Relaxed structures from a DFT study of an adatom of S on free-standing monolayer MoS2 (2H) under 2% biaxial tension

They can include metastable forms and reference structures, such as a clean host or a free molecule. Learned potentials proposed many of the starting structures, and made any amorphous part.

A slab (Mo36S73, charge +1, net moment 1 μB), relaxed in r2SCAN+rVV10:
109
Lattice="19.4144 0 0 -9.7072 16.8134 0 0 0 19" pbc="T T F"
S 0.005 1.887 7.026
S 3.238 1.869 7.042
S 6.473 1.867 7.045
S 9.706 1.867 7.045
S 12.941 1.869 7.042
S 16.174 1.887 7.026
S -1.618 4.674 7.046
S 1.619 4.676 7.044
S 4.854 4.671 7.045
S 8.09 4.67 7.046
S 11.325 4.671 7.045
S 14.56 4.676 7.044
S -3.235 7.474 7.049
S 0 7.474 7.049
S 3.235 7.473 7.048
S 6.471 7.471 7.045
S 9.708 7.471 7.045
S 12.944 7.473 7.048
S -4.852 10.274 7.049
S 1.616 10.273 7.049
S 4.849 10.27 7.043
S 8.09 10.272 7.042
S 11.33 10.27 7.044
S -6.468 13.074 7.046
S -3.234 13.075 7.049
S -0.001 13.075 7.049
S 3.232 13.074 7.045
S 6.457 13.063 7.025
S 9.722 13.063 7.026
S -8.07 15.873 7.026
S -4.848 15.877 7.043
S -1.618 15.877 7.047
S 1.612 15.877 7.043
S 4.835 15.873 7.026
S -1.618 10.274 7.051
S 8.089 15.879 7.058
Mo 0.033 0.018 8.551
Mo 6.472 -0.001 8.58
Mo 9.707 -0.001 8.58
Mo 16.145 0.018 8.551
Mo -1.618 2.799 8.572
Mo 1.617 2.806 8.574
Mo 4.855 2.802 8.578
Mo 8.089 2.801 8.579
Mo 11.324 2.802 8.578
Mo 14.562 2.806 8.574
Mo -3.236 5.604 8.581
Mo 0.001 5.604 8.581
Mo 3.236 5.604 8.58
Mo 6.472 5.604 8.579
Mo 9.707 5.604 8.58
Mo 12.943 5.604 8.58
Mo -4.853 8.406 8.584
Mo -1.618 8.406 8.585
Mo 1.618 8.406 8.584
Mo 4.854 8.405 8.58
Mo 8.089 8.405 8.578
Mo 11.325 8.405 8.58
Mo -6.471 11.207 8.581
Mo -3.236 11.208 8.584
Mo 0 11.208 8.584
Mo 3.236 11.207 8.581
Mo 6.467 11.207 8.574
Mo 9.712 11.207 8.574
Mo -8.091 14.012 8.572
Mo -4.852 14.011 8.581
Mo -1.618 14.01 8.583
Mo 1.617 14.011 8.581
Mo 4.856 14.012 8.572
Mo 8.089 13.972 8.551
Mo -6.468 16.809 8.574
Mo 3.232 16.809 8.574
S 0.004 1.862 10.105
S 3.235 1.867 10.109
S 6.471 1.868 10.114
S 9.708 1.868 10.113
S 12.944 1.867 10.108
S 16.175 1.862 10.104
S -1.618 4.663 10.112
S 1.619 4.669 10.114
S 4.854 4.669 10.114
S 8.09 4.67 10.114
S 11.325 4.669 10.114
S 14.56 4.669 10.114
S -3.236 7.47 10.118
S 0 7.47 10.118
S 3.237 7.471 10.116
S 6.472 7.472 10.114
S 9.706 7.472 10.114
S 12.942 7.471 10.116
S -4.855 10.275 10.118
S -1.618 10.274 10.119
S 1.619 10.275 10.118
S 4.855 10.274 10.114
S 8.089 10.275 10.108
S 11.325 10.274 10.114
S -6.477 13.08 10.112
S -3.237 13.077 10.118
S 0.001 13.077 10.117
S 3.242 13.08 10.111
S 6.478 13.076 10.104
S 9.701 13.076 10.104
S -8.092 15.885 10.104
S -4.854 15.879 10.114
S -1.618 15.88 10.115
S 1.618 15.879 10.114
S 4.856 15.885 10.104
S 8.089 15.878 10.054
S 8.088 15.878 11.975

A slab (Mo36S73), relaxed in HSE06:
109
Lattice="19.28 0 0 -9.64 16.697 0 0 0 19" pbc="T T F"
S 0.004 1.871 7.03
S 3.215 1.856 7.042
S 6.428 1.855 7.042
S 9.639 1.855 7.042
S 12.852 1.856 7.041
S 16.063 1.871 7.029
S -1.606 4.64 7.045
S 1.608 4.644 7.042
S 4.821 4.639 7.042
S 8.034 4.638 7.043
S 11.247 4.639 7.042
S 14.459 4.644 7.042
S -3.213 7.422 7.046
S 0 7.422 7.046
S 3.212 7.421 7.044
S 6.426 7.42 7.042
S 9.641 7.42 7.042
S 12.855 7.422 7.044
S -4.818 10.203 7.046
S -1.606 10.203 7.047
S 1.605 10.203 7.046
S 4.816 10.2 7.042
S 8.034 10.202 7.042
S 11.251 10.2 7.042
S -6.424 12.985 7.045
S -3.212 12.985 7.046
S -0.001 12.985 7.045
S 3.211 12.985 7.044
S 6.415 12.975 7.029
S 9.652 12.975 7.029
S -8.017 15.765 7.029
S -4.814 15.767 7.042
S -1.607 15.768 7.044
S 1.601 15.767 7.042
S 4.804 15.765 7.029
S 8.034 15.769 7.06
Mo 0.031 0.017 8.553
Mo 6.428 0 8.571
Mo 9.639 0 8.571
Mo 16.036 0.017 8.552
Mo -1.607 2.78 8.567
Mo 1.606 2.788 8.567
Mo 4.821 2.783 8.569
Mo 8.034 2.783 8.57
Mo 11.246 2.783 8.569
Mo 14.461 2.788 8.567
Mo -3.214 5.567 8.572
Mo 0.001 5.567 8.572
Mo 3.214 5.566 8.571
Mo 6.427 5.566 8.57
Mo 9.64 5.566 8.57
Mo 12.853 5.566 8.571
Mo -4.819 8.349 8.574
Mo -1.606 8.348 8.575
Mo 1.607 8.349 8.574
Mo 4.82 8.347 8.571
Mo 8.034 8.347 8.57
Mo 11.247 8.347 8.571
Mo -6.426 11.13 8.573
Mo -3.213 11.131 8.575
Mo 0 11.131 8.575
Mo 3.213 11.13 8.572
Mo 6.422 11.13 8.567
Mo 9.645 11.13 8.567
Mo -8.035 13.916 8.567
Mo -4.818 13.914 8.572
Mo -1.606 13.914 8.574
Mo 1.605 13.914 8.572
Mo 4.822 13.915 8.567
Mo 8.033 13.879 8.553
Mo -6.422 16.693 8.567
Mo 3.209 16.693 8.567
S 8.033 15.769 10.044
S 0.006 1.854 10.094
S 3.214 1.855 10.095
S 6.427 1.856 10.099
S 9.64 1.856 10.099
S 12.853 1.855 10.095
S 16.061 1.854 10.094
S -1.606 4.634 10.098
S 1.608 4.639 10.099
S 4.821 4.638 10.099
S 8.034 4.638 10.098
S 11.246 4.638 10.099
S 14.459 4.639 10.099
S -3.213 7.42 10.102
S 0.001 7.42 10.102
S 3.214 7.42 10.1
S 6.428 7.421 10.099
S 9.64 7.421 10.099
S 12.853 7.42 10.1
S -4.82 10.204 10.102
S -1.606 10.204 10.103
S 1.608 10.204 10.102
S 4.82 10.202 10.099
S 8.033 10.204 10.095
S 11.247 10.202 10.099
S -6.43 12.989 10.098
S -3.213 12.987 10.102
S 0 12.987 10.102
S 3.217 12.988 10.098
S 6.43 12.983 10.093
S 9.636 12.983 10.094
S -8.031 15.775 10.094
S -4.818 15.77 10.099
S -1.606 15.77 10.1
S 1.605 15.77 10.099
S 4.818 15.774 10.093
S 8.033 15.77 11.971

A slab (Mo36S73, charge -1, net moment 1 μB), relaxed in r2SCAN+rVV10:
109
Lattice="19.4144 0 0 -9.7072 16.8134 0 0 0 19" pbc="T T F"
S 9.681 1.877 7.414
S 12.921 1.875 7.4
S 16.165 1.874 7.444
S -1.612 4.692 7.438
S 8.061 4.68 7.448
S 11.296 4.686 7.408
S 14.544 4.685 7.4
S -3.231 7.482 7.405
S 0.02 7.46 7.443
S 9.685 7.491 7.447
S 12.922 7.49 7.414
S -4.845 10.274 7.424
S -1.6 10.269 7.418
S 1.639 10.262 7.441
S 0.014 13.064 7.419
S 3.257 13.066 7.443
S -1.612 15.872 7.423
S 1.612 15.869 7.404
S 4.838 15.862 7.437
S 6.435 1.877 7.481
S 1.621 4.621 7.528
S 4.833 4.648 7.503
S 3.245 7.453 7.476
S 6.464 7.476 7.472
S 4.876 10.277 7.476
S 8.097 10.304 7.503
S 11.297 10.301 7.481
S -6.472 13.088 7.54
S -3.233 13.074 7.451
S 6.517 13.098 7.529
S -4.861 15.872 7.54
S -0.008 1.842 7.603
S 3.209 1.813 7.608
S 9.742 13.127 7.607
S 8.107 15.898 7.602
S -8.153 15.916 7.911
Mo 9.717 -0.001 8.943
Mo 12.914 0.005 8.943
Mo 11.308 2.812 8.936
Mo 14.525 2.823 8.94
Mo 12.926 5.614 8.936
Mo 16.159 5.625 8.943
Mo -4.85 8.399 8.943
Mo 16.09 0.013 9.005
Mo 8.086 2.809 8.978
Mo 17.739 2.869 9.006
Mo -0.009 5.619 9.002
Mo 3.233 5.605 9.036
Mo 6.465 5.608 9.008
Mo 9.695 5.611 8.966
Mo -1.612 8.405 8.954
Mo 1.621 8.406 8.987
Mo 4.853 8.407 9.008
Mo 8.083 8.41 9.008
Mo 11.317 8.406 8.978
Mo -6.44 11.162 8.999
Mo -3.211 11.191 8.963
Mo 0.013 11.201 8.959
Mo 3.239 11.206 8.988
Mo 6.47 11.21 9.036
Mo -4.798 13.978 9.044
Mo -1.59 13.998 8.963
Mo 1.622 14.006 8.954
Mo 4.836 14.012 9.002
Mo -3.178 16.807 8.999
Mo 1.594 2.808 9.13
Mo 4.852 2.803 9.065
Mo 9.704 11.209 9.066
Mo 8.075 14.028 9.131
Mo -8.008 13.908 9.202
Mo -6.34 16.792 9.201
Mo 19.223 0.108 9.293
S 6.516 1.868 10.545
S 9.718 1.867 10.483
S 12.912 1.883 10.47
S 16.091 1.917 10.513
S -1.673 4.741 10.52
S 8.101 4.672 10.517
S 11.321 4.672 10.478
S 14.532 4.689 10.47
S -3.243 7.478 10.481
S -0.012 7.492 10.517
S 3.23 7.49 10.545
S 6.469 7.473 10.542
S 9.712 7.461 10.517
S 12.948 7.463 10.483
S -4.809 10.224 10.502
S 11.346 10.235 10.546
S -1.599 10.262 10.493
S 1.613 10.277 10.513
S 4.836 10.271 10.545
S -3.162 13.033 10.526
S 0.021 13.066 10.493
S 3.213 13.077 10.517
S -1.551 15.865 10.503
S 1.61 15.882 10.481
S 4.764 15.891 10.52
S -0.148 2.077 10.645
S 1.599 4.726 10.589
S 4.865 4.689 10.571
S 8.078 10.255 10.572
S -6.338 12.909 10.608
S 6.415 13.065 10.589
S -4.64 15.844 10.607
S 7.832 15.902 10.646
S 3.26 1.894 10.657
S 9.699 13.041 10.659
S -7.373 15.466 11.032
S -9.024 16.421 11.6

A slab (Mo36S73, charge -1, net moment 1 μB), relaxed in r2SCAN+rVV10:
109
Lattice="19.4144 0 0 -9.7072 16.8134 0 0 0 19" pbc="T T F"
S 0.005 1.886 7.025
S 3.236 1.869 7.036
S 6.473 1.867 7.037
S 9.707 1.868 7.037
S 12.942 1.868 7.036
S 16.176 1.884 7.024
S -1.619 4.672 7.039
S 1.619 4.675 7.036
S 4.854 4.671 7.037
S 8.089 4.67 7.037
S 11.326 4.67 7.037
S 14.561 4.675 7.036
S -3.235 7.473 7.039
S 0 7.475 7.039
S 3.234 7.473 7.038
S 6.471 7.47 7.036
S 9.708 7.472 7.036
S 12.943 7.472 7.038
S -4.852 10.275 7.039
S -1.619 10.275 7.04
S 1.616 10.274 7.039
S 4.849 10.271 7.035
S 8.088 10.272 7.035
S 11.33 10.27 7.036
S -6.47 13.075 7.038
S -3.234 13.075 7.039
S 0 13.077 7.039
S 3.233 13.076 7.039
S 6.459 13.063 7.021
S 9.721 13.065 7.022
S -8.072 15.873 7.024
S -4.847 15.878 7.036
S -1.618 15.878 7.038
S 1.614 15.877 7.036
S 4.838 15.876 7.024
S 8.089 15.879 7.058
Mo 0.034 0.02 8.553
Mo 6.473 0 8.571
Mo 9.707 0 8.571
Mo 16.146 0.019 8.552
Mo -1.618 2.8 8.569
Mo 1.617 2.808 8.568
Mo 4.855 2.803 8.57
Mo 8.09 2.802 8.571
Mo 11.325 2.802 8.57
Mo 14.562 2.807 8.568
Mo -3.236 5.606 8.572
Mo 0.001 5.606 8.572
Mo 3.237 5.606 8.571
Mo 6.472 5.604 8.57
Mo 9.707 5.604 8.57
Mo 12.943 5.604 8.571
Mo -4.853 8.407 8.573
Mo -1.618 8.407 8.573
Mo 1.617 8.407 8.573
Mo 4.853 8.405 8.571
Mo 8.089 8.405 8.569
Mo 11.325 8.405 8.571
Mo -6.47 11.208 8.571
Mo -3.236 11.209 8.573
Mo 0 11.209 8.573
Mo 3.235 11.207 8.571
Mo 6.465 11.206 8.566
Mo 9.711 11.207 8.566
Mo -8.091 14.011 8.567
Mo -4.852 14.01 8.571
Mo -1.617 14.011 8.573
Mo 1.616 14.011 8.572
Mo 4.857 14.012 8.566
Mo 8.088 13.97 8.551
Mo -6.467 16.81 8.567
Mo 3.231 16.809 8.568
S 8.089 15.876 10.046
S 0.006 1.868 10.1
S 3.236 1.868 10.101
S 6.472 1.868 10.104
S 9.708 1.869 10.105
S 12.942 1.868 10.101
S 16.174 1.865 10.1
S -1.619 4.667 10.104
S 1.62 4.672 10.105
S 4.855 4.67 10.104
S 8.089 4.67 10.104
S 11.325 4.669 10.104
S 14.561 4.672 10.105
S -3.235 7.472 10.107
S 0 7.473 10.107
S 3.235 7.473 10.106
S 6.472 7.471 10.104
S 9.707 7.473 10.104
S 12.942 7.472 10.105
S -4.853 10.275 10.106
S -1.619 10.275 10.107
S 1.618 10.275 10.107
S 4.853 10.274 10.105
S 8.088 10.274 10.1
S 11.326 10.272 10.103
S -6.475 13.078 10.103
S -3.235 13.076 10.107
S 0.001 13.078 10.107
S 3.239 13.079 10.102
S 6.475 13.071 10.098
S 9.703 13.074 10.099
S -8.086 15.883 10.099
S -4.851 15.88 10.104
S -1.618 15.88 10.106
S 1.617 15.878 10.105
S 4.854 15.884 10.099
S 8.086 15.873 11.979

A slab (Mo36S73, charge -2), relaxed in r2SCAN+rVV10:
109
Lattice="19.4144 0 0 -9.7072 16.8134 0 0 0 19" pbc="T T F"
S 3.253 1.865 7.02
S 6.478 1.867 7.031
S 9.709 1.867 7.032
S 12.94 1.867 7.031
S 16.165 1.864 7.02
S -1.62 4.687 7.02
S 1.624 4.686 7.021
S 4.857 4.672 7.031
S 8.092 4.671 7.03
S 11.326 4.671 7.03
S 14.562 4.672 7.031
S -3.234 7.479 7.031
S 0.002 7.476 7.034
S 3.238 7.479 7.031
S 6.474 7.474 7.03
S 9.709 7.473 7.03
S 12.945 7.474 7.03
S -4.85 10.276 7.032
S -1.615 10.277 7.034
S 1.619 10.277 7.034
S 4.854 10.276 7.032
S 8.091 10.275 7.03
S 11.328 10.275 7.03
S -6.465 13.074 7.03
S -3.232 13.078 7.034
S 0.002 13.078 7.035
S 3.236 13.077 7.034
S 6.469 13.074 7.031
S 9.709 13.076 7.03
S -8.076 15.869 7.02
S -4.85 15.879 7.034
S -1.615 15.879 7.034
S 1.619 15.879 7.034
S 4.853 15.879 7.034
S 8.079 15.869 7.02
S 0.002 1.869 7.062
Mo 17.762 2.824 8.55
Mo 9.709 16.772 8.55
Mo 3.236 0.002 8.56
Mo 6.475 0 8.564
Mo 9.709 0 8.565
Mo 12.943 0 8.564
Mo 16.182 0.001 8.561
Mo 1.656 2.824 8.551
Mo 4.86 2.8 8.56
Mo 8.093 2.803 8.563
Mo 11.326 2.803 8.563
Mo 14.558 2.799 8.56
Mo -3.233 5.611 8.56
Mo 0.002 5.604 8.561
Mo 3.237 5.611 8.56
Mo 6.475 5.606 8.561
Mo 9.709 5.605 8.561
Mo 12.944 5.606 8.561
Mo -4.852 8.408 8.562
Mo -1.616 8.409 8.564
Mo 1.62 8.409 8.565
Mo 4.856 8.408 8.563
Mo 8.092 8.407 8.561
Mo 11.327 8.407 8.561
Mo -6.469 11.208 8.562
Mo -3.233 11.21 8.565
Mo 0.002 11.21 8.566
Mo 3.237 11.21 8.565
Mo 6.473 11.208 8.563
Mo 9.709 11.208 8.561
Mo -8.082 14.009 8.56
Mo -4.851 14.011 8.564
Mo -1.616 14.012 8.566
Mo 1.62 14.012 8.566
Mo 4.854 14.011 8.564
Mo 8.086 14.009 8.56
S 0.001 1.868 10.039
S 3.243 1.873 10.092
S 6.476 1.869 10.095
S 9.709 1.87 10.095
S 12.942 1.869 10.094
S 16.176 1.873 10.091
S -1.622 4.673 10.092
S 1.626 4.673 10.092
S 4.857 4.672 10.091
S 8.092 4.672 10.093
S 11.327 4.672 10.093
S 14.561 4.672 10.09
S -3.236 7.475 10.094
S 0.002 7.471 10.094
S 3.239 7.476 10.095
S 6.475 7.473 10.093
S 9.709 7.473 10.092
S 12.944 7.473 10.093
S -4.852 10.275 10.095
S -1.616 10.275 10.097
S 1.62 10.275 10.097
S 4.856 10.275 10.095
S 8.092 10.275 10.093
S 11.326 10.275 10.093
S -6.468 13.075 10.094
S -3.234 13.078 10.097
S 0.002 13.078 10.098
S 3.238 13.078 10.097
S 6.472 13.075 10.094
S 9.709 13.076 10.09
S -8.089 15.874 10.091
S -4.854 15.881 10.094
S -1.616 15.88 10.097
S 1.62 15.88 10.097
S 4.858 15.881 10.094
S 8.092 15.874 10.091
S -0.002 1.865 11.98

A slab (Mo36S73, charge -2, net moment 2 μB), relaxed in r2SCAN+rVV10:
109
Lattice="19.4144 0 0 -9.7072 16.8134 0 0 0 19" pbc="T T F"
S 3.251 1.863 7.019
S 6.477 1.866 7.029
S 9.708 1.866 7.03
S 12.938 1.866 7.029
S 16.164 1.863 7.019
S -1.621 4.685 7.019
S 1.622 4.685 7.019
S 4.855 4.671 7.029
S 8.091 4.67 7.028
S 11.325 4.67 7.028
S 14.561 4.67 7.028
S -3.236 7.478 7.029
S 0 7.475 7.032
S 3.237 7.477 7.029
S 6.472 7.473 7.028
S 9.708 7.472 7.028
S 12.943 7.473 7.028
S -4.852 10.275 7.03
S -1.617 10.276 7.032
S 1.618 10.276 7.032
S 4.853 10.275 7.03
S 8.089 10.274 7.028
S 11.326 10.274 7.028
S -6.467 13.073 7.029
S -3.234 13.077 7.032
S 0.001 13.077 7.033
S 3.234 13.076 7.032
S 6.468 13.074 7.029
S 9.708 13.076 7.029
S -8.077 15.868 7.02
S -4.851 15.878 7.032
S -1.616 15.878 7.032
S 1.617 15.878 7.032
S 4.852 15.878 7.032
S 8.078 15.869 7.019
S 0 1.868 7.061
Mo 1.654 2.822 8.549
Mo 17.761 2.823 8.55
Mo 9.707 16.772 8.549
Mo 3.235 0 8.56
Mo 6.474 -0.001 8.562
Mo 9.708 -0.001 8.563
Mo 12.942 -0.001 8.563
Mo 16.18 0 8.559
Mo 4.859 2.799 8.559
Mo 8.091 2.802 8.561
Mo 11.324 2.802 8.561
Mo 14.556 2.799 8.558
Mo -3.235 5.61 8.558
Mo 0.001 5.603 8.559
Mo 3.236 5.61 8.559
Mo 6.473 5.605 8.559
Mo 9.708 5.604 8.559
Mo 12.942 5.605 8.559
Mo -4.854 8.407 8.561
Mo -1.618 8.408 8.562
Mo 1.619 8.408 8.562
Mo 4.855 8.407 8.561
Mo 8.09 8.406 8.559
Mo 11.325 8.406 8.559
Mo -6.471 11.207 8.561
Mo -3.235 11.209 8.563
Mo 0 11.209 8.564
Mo 3.236 11.209 8.563
Mo 6.471 11.207 8.561
Mo 9.708 11.207 8.559
Mo -8.083 14.008 8.558
Mo -4.852 14.009 8.562
Mo -1.617 14.011 8.564
Mo 1.618 14.011 8.564
Mo 4.853 14.01 8.562
Mo 8.084 14.009 8.559
S 0.001 1.867 10.04
S 3.241 1.872 10.091
S 6.475 1.868 10.093
S 9.708 1.868 10.093
S 12.94 1.868 10.093
S 16.174 1.872 10.09
S -1.623 4.673 10.089
S 1.624 4.672 10.09
S 4.856 4.671 10.089
S 8.09 4.671 10.091
S 11.325 4.671 10.091
S 14.56 4.671 10.089
S -3.237 7.474 10.092
S 0 7.47 10.092
S 3.238 7.475 10.093
S 6.473 7.472 10.091
S 9.708 7.472 10.091
S 12.942 7.472 10.091
S -4.854 10.274 10.093
S -1.617 10.275 10.095
S 1.618 10.274 10.095
S 4.855 10.274 10.093
S 8.09 10.274 10.091
S 11.325 10.274 10.091
S -6.47 13.074 10.092
S -3.235 13.077 10.095
S 0.001 13.077 10.096
S 3.236 13.076 10.095
S 6.471 13.074 10.092
S 9.708 13.075 10.089
S -8.09 15.872 10.09
S -4.855 15.88 10.092
S -1.617 15.879 10.095
S 1.618 15.879 10.095
S 4.856 15.88 10.092
S 8.091 15.873 10.09
S 0.001 1.867 11.981

A slab (Mo36S73), relaxed in rev-vdW-DF2:
109
Lattice="19.4005 0 0 -9.7003 16.8013 0 0 0 19" pbc="T T F"
S 0.004 1.885 7.003
S 3.235 1.868 7.018
S 6.468 1.867 7.019
S 9.699 1.866 7.019
S 12.932 1.868 7.018
S 16.163 1.885 7.003
S -1.617 4.67 7.021
S 1.618 4.673 7.019
S 4.85 4.668 7.019
S 8.084 4.667 7.02
S 11.317 4.668 7.019
S 14.55 4.673 7.019
S -3.233 7.469 7.023
S -0.001 7.469 7.023
S 3.232 7.468 7.022
S 6.466 7.466 7.019
S 9.701 7.466 7.019
S 12.935 7.468 7.021
S -4.848 10.267 7.023
S -1.617 10.268 7.025
S 1.615 10.267 7.023
S 4.845 10.264 7.018
S 8.084 10.266 7.017
S 11.322 10.263 7.018
S -6.464 13.066 7.021
S -3.232 13.066 7.023
S -0.001 13.067 7.023
S 3.23 13.066 7.021
S 6.453 13.055 7.002
S 9.714 13.055 7.003
S -8.065 15.862 7.002
S -4.844 15.866 7.018
S -1.617 15.866 7.022
S 1.611 15.866 7.019
S 4.832 15.863 7.003
S 8.084 15.868 7.034
Mo 0.034 0.019 8.543
Mo 16.134 0.019 8.543
Mo 8.084 13.963 8.543
Mo 6.468 0 8.568
Mo 9.699 0 8.568
Mo -1.617 2.798 8.562
Mo 1.616 2.805 8.562
Mo 4.851 2.801 8.566
Mo 8.084 2.8 8.567
Mo 11.316 2.801 8.566
Mo 14.552 2.805 8.563
Mo -3.234 5.602 8.569
Mo 0.001 5.602 8.569
Mo 3.234 5.601 8.568
Mo 6.467 5.6 8.567
Mo 9.7 5.6 8.567
Mo 12.933 5.601 8.568
Mo -4.85 8.401 8.571
Mo -1.617 8.401 8.572
Mo 1.616 8.401 8.571
Mo 4.85 8.4 8.568
Mo 8.083 8.399 8.566
Mo 11.317 8.4 8.568
Mo -6.466 11.199 8.569
Mo -3.233 11.201 8.572
Mo 0 11.201 8.572
Mo 3.233 11.2 8.569
Mo 6.462 11.199 8.562
Mo 9.705 11.199 8.562
Mo -8.086 14.002 8.561
Mo -4.849 14.001 8.569
Mo -1.617 14.001 8.571
Mo 1.615 14.001 8.569
Mo 4.852 14.002 8.561
Mo -6.463 16.798 8.562
Mo 3.23 16.798 8.563
S 0.005 1.863 10.107
S 3.233 1.867 10.11
S 6.467 1.868 10.115
S 9.701 1.868 10.115
S 12.934 1.867 10.111
S 16.162 1.864 10.108
S -1.617 4.662 10.114
S 1.618 4.668 10.115
S 4.851 4.666 10.115
S 8.084 4.667 10.114
S 11.316 4.666 10.115
S 14.549 4.668 10.115
S -3.234 7.466 10.119
S 0 7.466 10.119
S 3.234 7.467 10.117
S 6.468 7.467 10.114
S 9.699 7.467 10.114
S 12.933 7.467 10.116
S -4.851 10.268 10.118
S -1.617 10.268 10.119
S 1.617 10.268 10.119
S 4.85 10.266 10.115
S 8.084 10.268 10.11
S 11.317 10.266 10.115
S -6.471 13.07 10.113
S -3.234 13.068 10.118
S 0.001 13.068 10.119
S 3.238 13.07 10.114
S 6.472 13.065 10.107
S 9.695 13.065 10.107
S -8.084 15.874 10.107
S -4.849 15.869 10.115
S -1.617 15.869 10.117
S 1.616 15.869 10.115
S 4.851 15.874 10.108
S 8.084 15.868 10.052
S 8.086 15.87 11.998
